Relaxed crystal structures

Ti8O13 (R-3), relaxed in r2SCAN+rVV10:
{"group": "R-3", "cell": {"a": 7.707, "c": 13.935}, "sites": [["Ti", "6c", 0, 0, 0.2772], ["Ti", "18f", 0.0252, 0.2315, 0.917], ["O", "3a", 0, 0, 0], ["O", "18f", 0.0302, 0.2137, 0.1733], ["O", "18f", 0.0784, 0.2436, 0.6636]]}

FeS2 (Pa-3), relaxed in r2SCAN+rVV10:
{"group": "Pa-3", "cell": {"a": 5.386}, "sites": [["Fe", "4a", 0, 0, 0], ["S", "8c", 0.3847, 0.3847, 0.3847]]}

FeS2 (Pnnm), relaxed in r2SCAN+rVV10:
{"group": "Pnnm", "cell": {"a": 4.418, "b": 5.386, "c": 3.368}, "sites": [["Fe", "2a", 0, 0, 0], ["S", "4g", 0.2012, 0.3775, 0]]}
